Relaxed structures from a DFT study of H at the coincidence interface of Rh(111) with TiN(001)

They can include metastable forms and reference structures, such as a clean host or a free molecule. Learned potentials proposed many of the starting structures, and made any amorphous part.

A periodic cell (HN44Rh96Ti44), relaxed in r2SCAN with the first 38 atoms held:
185
Lattice="-2.6874 9.3093 0 -10.7495 0 0 0.4083 1.3822 21.9983" pbc="T T T"
N -6.881 10.196 18.382
Ti -6.222 1.343 18.542
N -8.317 1.757 18.542
N -1.761 2.547 18.546
Ti -3.831 2.932 18.534
N -5.904 3.469 18.491
Ti -7.936 3.831 18.547
N -10.029 4.297 18.529
N -3.457 5.067 18.523
Ti -5.543 5.539 18.524
N -7.606 6.022 18.494
N -11.761 6.814 18.474
N -5.158 7.612 18.507
Ti -7.256 8.15 18.543
N -9.307 8.539 18.509
Ti -4.852 9.744 18.547
Ti -10.439 2.173 18.62
Ti -1.404 4.754 18.635
Ti -9.648 6.369 18.592
Ti -3.11 7.27 18.577
Ti -11.348 8.917 18.623
N -2.752 9.334 18.558
Rh -2.211 2.111 20.636
Rh -3.568 4.478 20.612
Rh -7.611 6.613 20.608
Rh -4.902 6.829 20.635
Rh -8.946 8.991 20.632
Rh -7.676 2.021 20.659
Rh -6.253 4.283 20.658
Rh -3.489 9.085 20.696
Rh -4.891 2.052 20.825
Rh -9.053 4.38 20.77
Rh -6.227 9.084 20.819
Rh -2.175 6.724 20.885
Rh -10.283 2.064 21.022
Rh -0.878 4.394 21.004
Rh -10.323 6.718 20.964
Rh -11.631 9.037 21.001
Rh -6.686 4.533 0.897
Rh -8.045 6.857 0.938
Rh -8.045 2.216 0.955
Rh -5.342 2.229 0.957
Rh -2.683 2.232 1.022
Rh -9.363 4.555 1.042
Rh -4.014 4.583 0.957
Rh -5.337 6.903 0.972
Rh -9.4 9.186 0.953
Rh -6.686 9.219 0.985
Rh -1.3 4.546 1.149
Rh -10.696 6.896 1.117
Rh -2.655 6.871 1.098
Rh -12.035 9.22 1.139
Rh -4.013 9.202 1.053
Rh -10.695 2.226 1.154
Rh -5.36 3.774 3.131
Rh -6.698 6.093 3.141
Rh -6.688 1.448 3.173
Rh -4.028 1.446 3.168
Rh -1.329 1.444 3.228
Rh -8.014 3.776 3.184
Rh -2.688 3.774 3.212
Rh -9.35 6.106 3.237
Rh -4.03 6.102 3.189
Rh -8.04 8.424 3.174
Rh -5.372 8.428 3.182
Rh -2.654 8.428 3.236
Rh -9.34 1.457 3.274
Rh -10.69 3.78 3.273
Rh -12.046 6.104 3.264
Rh -10.689 8.435 3.268
Rh -10.708 0.676 5.398
Rh -5.374 0.668 5.398
Rh -2.678 0.663 5.359
Rh -6.707 2.99 5.415
Rh -4.034 2.995 5.359
Rh -1.312 2.998 5.376
Rh -8.036 5.324 5.433
Rh -5.376 5.324 5.355
Rh -2.658 5.322 5.362
Rh -4.001 7.647 5.354
Rh -12.043 7.669 5.432
Rh -6.721 7.654 5.373
Rh -8.015 0.673 5.478
Rh -9.354 3.006 5.459
Rh -10.698 5.343 5.458
Rh -9.374 7.657 5.489
Rh -2.669 2.22 7.495
Rh -1.324 4.544 7.532
Rh -4.015 4.56 7.487
Rh -5.356 6.898 7.49
Rh -2.659 6.864 7.517
Rh -6.715 9.211 7.539
Rh -4.005 9.193 7.505
Rh -10.73 2.227 7.553
Rh -5.366 2.214 7.571
Rh -6.697 4.538 7.588
Rh -12.069 9.211 7.614
Rh -8.007 2.231 7.731
Rh -9.365 4.56 7.688
Rh -10.716 6.896 7.711
Rh -8.037 6.872 7.66
Rh -9.366 9.193 7.778
Rh -1.324 1.435 9.729
Rh -3.97 1.452 9.699
Rh -10.82 3.741 9.75
Rh -5.288 3.761 9.732
Rh -2.671 3.76 9.704
Rh -4.016 6.085 9.681
Rh -5.343 8.433 9.68
Rh -9.475 1.428 9.782
Rh -6.566 6.108 9.751
Rh -1.422 6.063 9.753
Rh -2.721 8.405 9.753
Rh -7.95 8.392 10.004
Rh -10.842 8.479 10.044
Rh -6.64 1.406 10.08
Rh -8.065 3.666 10.085
Rh -9.543 6.161 10.102
H -8.017 5.401 10.28
Ti -1.739 2.629 11.993
Ti -3.437 5.082 11.965
Ti -5.114 7.575 12.011
Ti -4.133 0.832 12.082
Ti -8.375 1.75 12.124
Ti -5.872 3.422 12.098
Ti -10.081 4.259 12.112
Ti -11.803 6.843 12.1
Ti -2.75 9.442 12.069
N -6.272 1.326 12.192
N -7.976 3.846 12.225
Ti -7.603 5.976 12.214
N -9.678 6.372 12.221
N -7.249 8.075 12.172
Ti -9.329 8.524 12.165
N -11.383 8.915 12.18
N -10.429 2.182 12.322
N -3.807 2.999 12.313
N -1.383 4.7 12.338
N -5.511 5.52 12.297
N -3.083 7.226 12.305
N -4.787 9.775 12.289
N -6.869 10.195 14.246
Ti -6.269 1.326 14.295
N -8.344 1.735 14.278
Ti -10.43 2.168 14.336
N -1.741 2.581 14.316
Ti -3.798 2.997 14.286
N -5.894 3.426 14.273
Ti -7.979 3.843 14.32
N -10.057 4.279 14.296
Ti -1.386 4.714 14.311
N -3.448 5.115 14.317
Ti -5.511 5.537 14.302
N -7.606 5.968 14.279
Ti -9.702 6.382 14.311
N -11.765 6.818 14.28
Ti -3.091 7.242 14.296
N -5.16 7.655 14.273
Ti -7.233 8.088 14.293
N -9.321 8.508 14.264
Ti -11.406 8.925 14.317
N -2.718 9.353 14.288
Ti -4.779 9.766 14.29
N -6.267 1.324 16.416
Ti -8.346 1.734 16.413
Ti -1.74 2.58 16.449
N -3.817 3.003 16.438
Ti -5.897 3.445 16.392
N -7.975 3.857 16.438
Ti -10.052 4.274 16.442
Ti -3.443 5.106 16.449
N -5.524 5.542 16.439
Ti -7.613 6.002 16.382
N -9.685 6.401 16.439
Ti -11.76 6.818 16.436
Ti -5.157 7.636 16.408
N -7.24 8.09 16.42
Ti -9.321 8.528 16.382
Ti -2.722 9.353 16.435
N -4.794 9.765 16.441
Ti -6.867 10.185 16.361
N -10.417 2.158 16.484
N -1.375 4.689 16.482
N -3.086 7.229 16.46
N -11.397 8.938 16.452

A periodic cell (HN44Rh96Ti44), relaxed in r2SCAN with the first 38 atoms held:
185
Lattice="-2.6874 9.3093 0 -10.7495 0 0 0.4083 1.3822 21.9983" pbc="T T T"
N -6.881 10.196 18.382
Ti -6.222 1.343 18.542
N -8.317 1.757 18.542
N -1.761 2.547 18.546
Ti -3.831 2.932 18.534
N -5.904 3.469 18.491
Ti -7.936 3.831 18.547
N -10.029 4.297 18.529
N -3.457 5.067 18.523
Ti -5.543 5.539 18.524
N -7.606 6.022 18.494
N -11.761 6.814 18.474
N -5.158 7.612 18.507
Ti -7.256 8.15 18.543
N -9.307 8.539 18.509
Ti -4.852 9.744 18.547
Ti -10.439 2.173 18.62
Ti -1.404 4.754 18.635
Ti -9.648 6.369 18.592
Ti -3.11 7.27 18.577
Ti -11.348 8.917 18.623
N -2.752 9.334 18.558
Rh -2.211 2.111 20.636
Rh -3.568 4.478 20.612
Rh -7.611 6.613 20.608
Rh -4.902 6.829 20.635
Rh -8.946 8.991 20.632
Rh -7.676 2.021 20.659
Rh -6.253 4.283 20.658
Rh -3.489 9.085 20.696
Rh -4.891 2.052 20.825
Rh -9.053 4.38 20.77
Rh -6.227 9.084 20.819
Rh -2.175 6.724 20.885
Rh -10.283 2.064 21.022
Rh -0.878 4.394 21.004
Rh -10.323 6.718 20.964
Rh -11.631 9.037 21.001
Rh -6.711 4.505 0.899
Rh -8.069 6.829 0.932
Rh -9.424 9.159 0.949
Rh -8.071 2.189 0.958
Rh -5.366 2.202 0.964
Rh -2.702 2.207 1.021
Rh -4.035 4.558 0.96
Rh -5.362 6.876 0.976
Rh -6.71 9.192 0.991
Rh -9.39 4.528 1.051
Rh -2.676 6.848 1.103
Rh -10.723 6.871 1.129
Rh -4.033 9.177 1.052
Rh -10.722 2.201 1.164
Rh -1.323 4.523 1.155
Rh -12.063 9.195 1.154
Rh -5.392 3.734 3.135
Rh -6.733 6.053 3.14
Rh -6.725 1.408 3.171
Rh -4.056 1.406 3.17
Rh -1.36 1.404 3.241
Rh -8.054 3.736 3.192
Rh -2.717 3.736 3.219
Rh -9.388 6.068 3.247
Rh -4.062 6.065 3.197
Rh -8.076 8.384 3.171
Rh -5.401 8.389 3.186
Rh -9.38 1.415 3.292
Rh -10.727 3.742 3.286
Rh -12.082 6.067 3.277
Rh -10.728 8.398 3.285
Rh -2.688 8.388 3.254
Rh -5.419 0.617 5.381
Rh -2.711 0.608 5.372
Rh -0.007 0.622 5.428
Rh -6.757 2.942 5.404
Rh -4.073 2.946 5.358
Rh -1.353 2.947 5.394
Rh -8.087 5.274 5.439
Rh -5.42 5.272 5.353
Rh -2.699 5.271 5.381
Rh -6.765 7.599 5.365
Rh -4.046 7.596 5.374
Rh -8.067 0.623 5.501
Rh -9.407 2.955 5.48
Rh -10.748 5.286 5.479
Rh -12.089 7.615 5.46
Rh -9.419 7.606 5.496
Rh -2.75 2.141 7.512
Rh -5.432 2.154 7.539
Rh -4.074 4.496 7.494
Rh -5.42 6.821 7.492
Rh -2.715 6.796 7.547
Rh -6.773 9.139 7.521
Rh -10.764 2.143 7.598
Rh -6.76 4.475 7.581
Rh -1.378 4.491 7.561
Rh -4.058 9.124 7.558
Rh -9.408 4.506 7.73
Rh -10.768 6.834 7.721
Rh -8.093 6.811 7.671
Rh -12.124 9.141 7.652
Rh -8.063 2.171 7.751
Rh -9.419 9.135 7.773
H -1.434 2.559 8.794
Rh -4.103 1.373 9.665
Rh -5.386 3.696 9.709
Rh -4.094 5.998 9.693
Rh -5.435 8.31 9.665
Rh -9.521 1.342 9.83
Rh -10.855 3.685 9.799
Rh -2.763 3.694 9.774
Rh -6.71 5.995 9.765
Rh -1.466 5.991 9.794
Rh -2.774 8.301 9.821
Rh -1.468 1.263 10.035
Rh -8.02 8.304 10.005
Rh -10.875 8.388 10.046
Rh -6.733 1.355 10.068
Rh -8.136 3.69 10.096
Rh -9.508 6.042 10.099
Ti -3.416 5.125 12.007
Ti -5.092 7.588 11.991
Ti -4.121 0.87 12.054
Ti -8.356 1.779 12.132
Ti -5.86 3.442 12.092
Ti -10.041 4.283 12.132
Ti -7.595 5.992 12.11
Ti -11.777 6.84 12.108
Ti -2.692 9.46 12.131
N -6.251 1.342 12.183
Ti -1.699 2.707 12.154
N -7.95 3.873 12.212
N -9.661 6.385 12.21
N -7.231 8.099 12.165
Ti -9.328 8.556 12.163
N -11.361 8.928 12.189
N -4.742 9.833 12.167
N -10.384 2.213 12.342
N -3.787 3.034 12.291
N -1.357 4.739 12.343
N -5.496 5.545 12.294
N -3.062 7.259 12.287
N -4.165 0.906 14.229
Ti -6.249 1.336 14.292
N -8.322 1.751 14.285
N -1.727 2.606 14.303
Ti -3.8 3.024 14.291
N -5.881 3.446 14.268
Ti -7.957 3.87 14.32
N -10.035 4.3 14.303
Ti -1.367 4.751 14.337
N -3.436 5.139 14.311
Ti -5.51 5.569 14.292
N -7.593 5.986 14.266
Ti -9.669 6.396 14.31
N -11.747 6.838 14.283
Ti -3.081 7.268 14.296
N -5.147 7.682 14.253
Ti -7.219 8.102 14.274
N -9.304 8.522 14.262
Ti -11.385 8.93 14.324
N -2.704 9.374 14.285
Ti -4.772 9.782 14.28
Ti -10.402 2.184 14.352
N -6.259 1.334 16.415
Ti -8.335 1.744 16.416
Ti -1.737 2.589 16.429
N -3.813 3.012 16.433
Ti -5.888 3.456 16.387
N -7.966 3.869 16.436
Ti -10.041 4.284 16.442
Ti -3.44 5.119 16.443
N -5.52 5.554 16.436
Ti -7.603 6.012 16.394
N -9.674 6.41 16.438
Ti -11.752 6.825 16.438
Ti -5.153 7.649 16.399
N -7.231 8.097 16.411
Ti -9.31 8.537 16.381
Ti -2.715 9.361 16.425
N -4.788 9.775 16.42
Ti -6.859 10.195 16.352
N -10.407 2.167 16.487
N -1.368 4.701 16.483
N -3.081 7.239 16.455
N -11.388 8.946 16.455

A periodic cell (HN44Rh96Ti44), relaxed in r2SCAN with the first 38 atoms held:
185
Lattice="-2.6874 9.3093 0 -10.7495 0 0 0.4083 1.3822 21.9983" pbc="T T T"
N -6.881 10.196 18.382
Ti -6.222 1.343 18.542
N -8.317 1.757 18.542
N -1.761 2.547 18.546
Ti -3.831 2.932 18.534
N -5.904 3.469 18.491
Ti -7.936 3.831 18.547
N -10.029 4.297 18.529
N -3.457 5.067 18.523
Ti -5.543 5.539 18.524
N -7.606 6.022 18.494
N -11.761 6.814 18.474
N -5.158 7.612 18.507
Ti -7.256 8.15 18.543
N -9.307 8.539 18.509
Ti -4.852 9.744 18.547
Ti -10.439 2.173 18.62
Ti -1.404 4.754 18.635
Ti -9.648 6.369 18.592
Ti -3.11 7.27 18.577
Ti -11.348 8.917 18.623
N -2.752 9.334 18.558
Rh -2.211 2.111 20.636
Rh -3.568 4.478 20.612
Rh -7.611 6.613 20.608
Rh -4.902 6.829 20.635
Rh -8.946 8.991 20.632
Rh -7.676 2.021 20.659
Rh -6.253 4.283 20.658
Rh -3.489 9.085 20.696
Rh -4.891 2.052 20.825
Rh -9.053 4.38 20.77
Rh -6.227 9.084 20.819
Rh -2.175 6.724 20.885
Rh -10.283 2.064 21.022
Rh -0.878 4.394 21.004
Rh -10.323 6.718 20.964
Rh -11.631 9.037 21.001
Rh -6.685 4.532 0.898
Rh -8.043 6.855 0.938
Rh -8.045 2.215 0.956
Rh -5.34 2.228 0.957
Rh -2.681 2.231 1.023
Rh -9.362 4.553 1.042
Rh -4.013 4.582 0.957
Rh -5.336 6.902 0.972
Rh -9.399 9.184 0.953
Rh -6.684 9.218 0.985
Rh -1.299 4.545 1.149
Rh -10.694 6.895 1.117
Rh -2.653 6.87 1.1
Rh -12.035 9.219 1.141
Rh -4.012 9.2 1.054
Rh -10.695 2.225 1.154
Rh -5.358 3.771 3.13
Rh -6.697 6.091 3.142
Rh -6.687 1.447 3.173
Rh -4.025 1.443 3.168
Rh -1.327 1.442 3.23
Rh -8.013 3.774 3.186
Rh -2.684 3.772 3.212
Rh -9.348 6.103 3.239
Rh -4.028 6.1 3.19
Rh -8.039 8.422 3.173
Rh -5.369 8.426 3.183
Rh -2.652 8.425 3.242
Rh -9.339 1.454 3.275
Rh -10.689 3.778 3.274
Rh -12.043 6.103 3.262
Rh -10.688 8.435 3.27
Rh -5.375 5.321 5.348
Rh -10.706 0.673 5.4
Rh -5.373 0.662 5.394
Rh -2.675 0.657 5.361
Rh -6.705 2.987 5.413
Rh -4.032 2.989 5.357
Rh -1.308 2.994 5.377
Rh -8.037 5.323 5.439
Rh -2.654 5.321 5.362
Rh -6.723 7.649 5.372
Rh -4.001 7.641 5.359
Rh -12.039 7.663 5.435
Rh -8.015 0.671 5.481
Rh -9.354 3.004 5.461
Rh -10.697 5.337 5.456
Rh -9.371 7.653 5.49
Rh -2.663 2.212 7.498
Rh -3.988 4.537 7.48
Rh -1.317 4.537 7.535
Rh -5.364 6.912 7.492
Rh -2.65 6.862 7.522
Rh -6.717 9.205 7.542
Rh -4.002 9.188 7.511
Rh -10.726 2.221 7.557
Rh -5.366 2.197 7.564
Rh -6.723 4.52 7.59
Rh -12.066 9.206 7.615
Rh -8.007 2.222 7.73
Rh -9.359 4.563 7.716
Rh -10.717 6.893 7.704
Rh -8.052 6.872 7.676
Rh -9.368 9.191 7.781
H -5.329 5.333 8.646
Rh -3.97 1.447 9.7
Rh -1.316 1.428 9.735
Rh -2.657 3.751 9.714
Rh -4.004 6.104 9.728
Rh -5.346 8.429 9.692
Rh -9.453 1.428 9.786
Rh -10.802 3.739 9.754
Rh -5.292 3.727 9.755
Rh -6.68 6.091 9.806
Rh -1.394 6.055 9.76
Rh -2.708 8.404 9.755
Rh -7.956 8.383 10.018
Rh -10.823 8.455 10.038
Rh -6.656 1.415 10.08
Rh -8.076 3.75 10.1
Rh -9.444 6.112 10.1
Ti -1.737 2.627 12.002
Ti -3.435 5.077 11.985
Ti -5.118 7.576 12.01
Ti -4.133 0.84 12.078
Ti -8.376 1.753 12.117
Ti -5.877 3.423 12.113
Ti -10.081 4.267 12.106
Ti -7.607 5.965 12.14
Ti -11.806 6.848 12.091
Ti -2.749 9.442 12.07
N -6.274 1.329 12.194
N -7.975 3.855 12.214
N -9.68 6.371 12.206
N -7.254 8.084 12.173
Ti -9.334 8.53 12.169
N -11.385 8.918 12.179
N -10.429 2.184 12.325
N -3.806 2.998 12.312
N -1.384 4.703 12.337
N -5.516 5.52 12.303
N -3.084 7.229 12.309
N -4.789 9.777 12.289
N -6.871 10.196 14.247
Ti -6.271 1.326 14.295
N -8.345 1.738 14.278
Ti -10.429 2.17 14.335
N -1.741 2.582 14.316
Ti -3.798 2.998 14.29
N -5.896 3.427 14.274
Ti -7.983 3.852 14.317
N -10.057 4.281 14.293
Ti -1.383 4.718 14.311
N -3.449 5.116 14.315
Ti -5.518 5.543 14.301
N -7.609 5.969 14.271
Ti -9.694 6.381 14.306
N -11.763 6.819 14.279
Ti -3.093 7.243 14.296
N -5.162 7.656 14.271
Ti -7.236 8.085 14.29
N -9.322 8.509 14.264
Ti -11.408 8.924 14.317
N -2.719 9.355 14.289
Ti -4.78 9.765 14.29
N -6.268 1.325 16.416
Ti -8.347 1.735 16.414
Ti -1.74 2.58 16.448
N -3.817 3.003 16.438
Ti -5.899 3.448 16.389
N -7.976 3.86 16.435
Ti -10.052 4.276 16.441
Ti -3.443 5.106 16.448
N -5.527 5.544 16.439
Ti -7.613 6.002 16.392
N -9.684 6.401 16.436
Ti -11.761 6.819 16.436
Ti -5.159 7.637 16.407
N -7.24 8.089 16.417
Ti -9.321 8.527 16.38
Ti -2.721 9.354 16.436
N -4.794 9.766 16.441
Ti -6.868 10.187 16.362
N -10.417 2.159 16.484
N -1.375 4.691 16.481
N -3.086 7.23 16.46
N -11.397 8.938 16.453

A slab (HN44Rh96Ti44), relaxed in r2SCAN with the first 38 atoms held:
185
Lattice="-2.6874 9.3093 0 -10.7495 0 0 0 0 32.61" pbc="T T F"
N -4.193 0.887 12.735
N -5.904 3.469 12.844
N -7.606 6.022 12.847
N -11.761 6.814 12.827
N -0.064 0.025 12.911
Ti -2.164 0.435 12.9
Ti -6.222 1.343 12.895
N -8.317 1.757 12.895
N -1.761 2.547 12.899
Ti -3.831 2.932 12.887
Ti -7.936 3.831 12.899
N -10.029 4.297 12.882
N -3.457 5.067 12.876
Ti -5.543 5.539 12.877
Ti -9.648 6.369 12.945
Ti -3.11 7.27 12.93
N -5.158 7.612 12.86
Ti -7.256 8.15 12.896
N -9.307 8.539 12.862
Ti -10.439 2.173 12.973
Ti -1.404 4.754 12.988
Ti -11.348 8.917 12.976
Rh -7.676 2.021 15.012
Rh -2.211 2.111 14.989
Rh -6.253 4.283 15.011
Rh -3.568 4.478 14.965
Rh -7.611 6.613 14.961
Rh -4.902 6.829 14.988
Rh -8.946 8.991 14.985
Rh -3.489 9.085 15.049
Rh -9.053 4.38 15.123
Rh -4.891 2.052 15.178
Rh -2.175 6.724 15.238
Rh -6.227 9.084 15.172
Rh -10.323 6.718 15.317
Rh -10.283 2.064 15.375
Rh -11.627 4.394 15.357
Rh -11.631 9.037 15.354
N -2.106 0.466 6.509
N -6.268 1.318 6.504
N -10.417 2.161 6.523
N -3.818 3.008 6.506
N -7.977 3.856 6.515
N -1.376 4.698 6.518
N -5.529 5.545 6.509
N -9.686 6.393 6.515
N -3.086 7.236 6.518
N -7.242 8.084 6.501
N -11.396 8.932 6.517
Ti -0.032 0.046 6.688
Ti -4.186 0.891 6.657
Ti -8.344 1.738 6.686
Ti -1.737 2.585 6.685
Ti -5.9 3.433 6.67
Ti -10.052 4.276 6.685
Ti -3.448 5.12 6.681
Ti -7.612 5.971 6.676
Ti -11.761 6.815 6.679
Ti -5.16 7.658 6.673
Ti -9.324 8.508 6.676
N -4.187 0.891 8.623
N -5.896 3.43 8.643
N -5.164 7.662 8.65
N -0.032 0.044 8.668
Ti -2.11 0.463 8.67
Ti -6.264 1.319 8.665
N -8.343 1.737 8.664
Ti -10.416 2.161 8.694
N -1.741 2.583 8.665
Ti -3.819 3.006 8.666
Ti -7.976 3.856 8.678
N -10.052 4.276 8.664
Ti -1.374 4.699 8.682
N -3.451 5.123 8.662
Ti -5.529 5.547 8.669
N -7.609 5.969 8.653
Ti -9.687 6.393 8.678
N -11.76 6.815 8.655
Ti -3.084 7.235 8.68
Ti -7.241 8.087 8.66
N -9.321 8.508 8.651
Ti -11.398 8.932 8.684
Ti -4.186 0.886 10.699
Ti -5.902 3.45 10.719
Ti -7.619 5.996 10.734
Ti -5.155 7.638 10.73
Ti -9.326 8.521 10.732
Ti -0.033 0.042 10.762
N -2.106 0.458 10.8
N -6.27 1.323 10.791
Ti -8.345 1.738 10.752
N -10.417 2.158 10.837
Ti -1.737 2.578 10.754
N -3.818 3.003 10.791
N -7.976 3.858 10.808
Ti -10.054 4.281 10.769
N -1.373 4.693 10.83
Ti -3.437 5.101 10.754
N -5.529 5.545 10.794
N -9.684 6.399 10.814
Ti -11.759 6.814 10.769
N -3.085 7.234 10.817
N -7.243 8.088 10.789
N -11.397 8.936 10.827
Rh -6.306 1.256 17.311
Rh -3.592 1.291 17.345
Rh -7.64 3.594 17.308
Rh -4.934 3.61 17.323
Rh -6.277 5.913 17.261
Rh -3.607 5.965 17.318
Rh -7.635 8.237 17.3
Rh -4.931 8.284 17.337
Rh -0.926 1.278 17.408
Rh -2.279 3.617 17.378
Rh -8.957 5.93 17.388
Rh -8.948 1.287 17.491
Rh -10.296 3.606 17.502
Rh -11.651 5.93 17.502
Rh -13.005 8.256 17.453
Rh -10.293 8.272 17.463
Rh -4.935 0.496 19.528
Rh -6.279 2.831 19.523
Rh -3.606 2.831 19.538
Rh -7.608 5.154 19.528
Rh -4.941 5.158 19.502
Rh -6.279 7.475 19.508
Rh -10.321 0.501 19.603
Rh -7.604 0.503 19.604
Rh -2.265 0.503 19.554
Rh -8.948 2.831 19.614
Rh -0.923 2.831 19.594
Rh -10.295 5.159 19.619
Rh -2.276 5.16 19.585
Rh -11.654 7.486 19.619
Rh -8.946 7.48 19.572
Rh -3.616 7.487 19.563
Rh -4.937 2.049 21.753
Rh -10.311 2.057 21.79
Rh -7.613 2.055 21.784
Rh -2.264 2.051 21.757
Rh -11.658 4.379 21.778
Rh -8.954 4.382 21.784
Rh -6.276 4.374 21.759
Rh -3.606 4.381 21.757
Rh -10.304 6.711 21.794
Rh -7.614 6.701 21.763
Rh -4.943 6.705 21.75
Rh -2.253 6.707 21.782
Rh -11.652 9.041 21.795
Rh -8.959 9.032 21.779
Rh -6.285 9.029 21.754
Rh -3.599 9.032 21.776
Rh -3.597 1.27 23.94
Rh -0.91 1.277 23.945
Rh -4.937 3.597 23.946
Rh -2.255 3.602 23.941
Rh -6.277 5.926 23.944
Rh -3.6 5.929 23.942
Rh -4.941 8.253 23.944
Rh -8.965 1.279 23.971
Rh -6.276 1.272 23.958
Rh -10.31 3.608 23.957
Rh -7.616 3.602 23.96
Rh -11.657 5.935 23.958
Rh -8.96 5.933 23.96
Rh -13.001 8.26 23.961
Rh -10.308 8.262 23.971
Rh -7.621 8.252 23.952
Rh -10.339 0.517 26.129
Rh -7.595 0.514 26.14
Rh -4.929 0.49 26.107
Rh -2.254 0.498 26.096
Rh -8.965 2.846 26.113
Rh -6.275 2.826 26.11
Rh -3.594 2.819 26.097
Rh -0.911 2.832 26.098
Rh -4.936 5.145 26.102
Rh -10.309 5.156 26.106
Rh -7.617 5.152 26.112
Rh -2.257 5.151 26.099
Rh -11.657 7.452 26.134
Rh -8.95 7.474 26.116
Rh -6.276 7.472 26.105
Rh -3.609 7.472 26.103
H -11.663 9.039 27.083
